Relaxed structures: In0.9375Ga0.0625As/In0.625Al0.375As0.25P0.75 on AlAs0.375Sb0.625(001)

Each layer is strained to the substrate's lattice, and an alloy is one quasirandom cell.

Bulk In0.625Al0.375As0.25P0.75, strained in its (001) plane (6 Al, 4 As, 10 In and 12 P atoms), relaxed in r2SCAN+rVV10:
32
Lattice="8.4527 0 0 0 8.4527 0 0 0 11.0744" pbc="T T T"
In 4.267 0.045 0.575
In 8.415 0.044 0.606
In 4.234 4.192 0.62
Al 8.444 4.2 0.639
P 2.011 4.216 1.958
P 6.441 4.215 1.959
As 2.129 0.003 2.081
P 6.325 0.005 2.079
In 2.119 2.191 3.506
In 6.332 2.156 3.46
In 2.118 6.255 3.524
In 6.333 6.291 3.475
P 4.24 2.238 4.916
As 8.436 2.12 5.019
P 4.241 6.211 4.974
As 8.434 6.325 5.083
In 4.266 0.029 6.259
Al 8.405 0.032 6.337
Al 4.238 4.189 6.284
Al 8.443 4.187 6.361
P 2.126 4.122 7.544
P 6.328 4.12 7.548
As 2.017 0.098 7.67
P 6.434 0.102 7.674
Al 6.367 2.161 8.944
In 6.373 6.292 8.945
Al 2.091 2.195 8.982
In 2.083 6.259 8.986
P 4.24 2.136 10.149
P 8.442 2.249 10.267
P 4.241 6.331 10.321
P 8.44 6.223 10.443

A superlattice of the two layers (7 Al, 31 As, 1 Ga, 40 In and 17 P atoms), relaxed in r2SCAN:
96
Lattice="8.4527 0 0 0 8.4527 0 0 0 35.0724" pbc="T T T"
In 4.236 4.231 0.81
In 4.221 8.446 0.755
In 8.447 4.229 0.912
In 0.009 8.449 0.892
As 2.153 0.01 2.377
As 6.303 0 2.354
As 2.144 4.216 2.39
As 6.311 4.226 2.395
In 2.132 2.11 3.949
In 6.322 2.102 3.91
In 2.13 6.342 3.903
In 6.322 6.351 3.902
As 8.451 6.343 5.416
As 4.249 2.111 5.495
As 8.432 2.11 5.458
As 4.228 6.341 5.45
In 4.252 4.248 7.003
In 8.426 4.248 6.98
In 4.251 8.43 7.005
In 8.427 8.431 6.983
As 2.108 4.226 8.487
As 2.108 8.452 8.483
As 6.343 4.325 8.583
As 6.344 8.352 8.579
In 2.115 2.108 10.01
In 6.337 2.11 10.012
In 2.115 6.343 10.012
Ga 6.339 6.342 10.011
As 8.353 6.344 11.435
As 0 2.106 11.529
As 4.225 2.099 11.545
As 4.326 6.352 11.45
In 4.242 4.25 13.019
In 8.436 4.25 13.006
In 8.429 8.427 13.026
In 4.25 8.427 13.069
As 2.106 4.247 14.531
As 6.346 4.226 14.557
As 2.09 8.432 14.567
As 6.363 8.45 14.619
In 2.08 2.127 16.078
In 6.372 2.14 16.119
In 2.078 6.324 16.113
In 6.373 6.31 16.116
As 4.217 2.116 17.588
As 4.227 6.335 17.585
As 0.008 2.218 17.703
As 8.451 6.235 17.705
Al 0.003 4.231 19.135
In 4.214 4.231 19.114
In 4.266 8.447 19.1
In 8.414 8.449 19.127
P 6.439 4.239 20.432
P 2.006 4.242 20.461
As 2.128 8.433 20.593
P 6.325 8.437 20.587
In 6.332 2.164 21.92
In 2.118 2.192 21.975
In 2.114 6.255 22.043
In 6.335 6.283 21.98
P 4.242 2.243 23.374
As 8.433 2.123 23.478
P 4.244 6.21 23.465
As 8.43 6.325 23.577
In 4.265 0.037 24.72
Al 4.239 4.186 24.743
Al 8.402 0.04 24.796
Al 8.441 4.181 24.822
P 2.125 4.119 25.985
P 6.329 4.118 25.991
As 2.014 0.101 26.118
P 6.435 0.105 26.123
Al 2.089 2.201 27.412
Al 6.368 2.164 27.372
In 2.081 6.255 27.418
In 6.377 6.289 27.377
P 4.241 2.142 28.552
P 8.44 2.26 28.683
P 4.242 6.328 28.739
P 8.439 6.215 28.873
In 4.267 0.056 30.035
In 8.416 0.054 30.069
In 4.242 4.186 30.098
Al 8.44 4.192 30.141
P 2.026 4.201 31.43
As 2.129 0.021 31.522
P 6.326 0.022 31.521
P 6.43 4.202 31.459
In 2.135 6.27 32.935
In 6.32 6.32 32.908
In 6.317 2.131 32.951
In 2.137 2.18 32.981
P 4.234 2.139 34.42
P 4.233 6.313 34.39
As 8.449 6.331 34.44
As 8.446 2.122 34.464
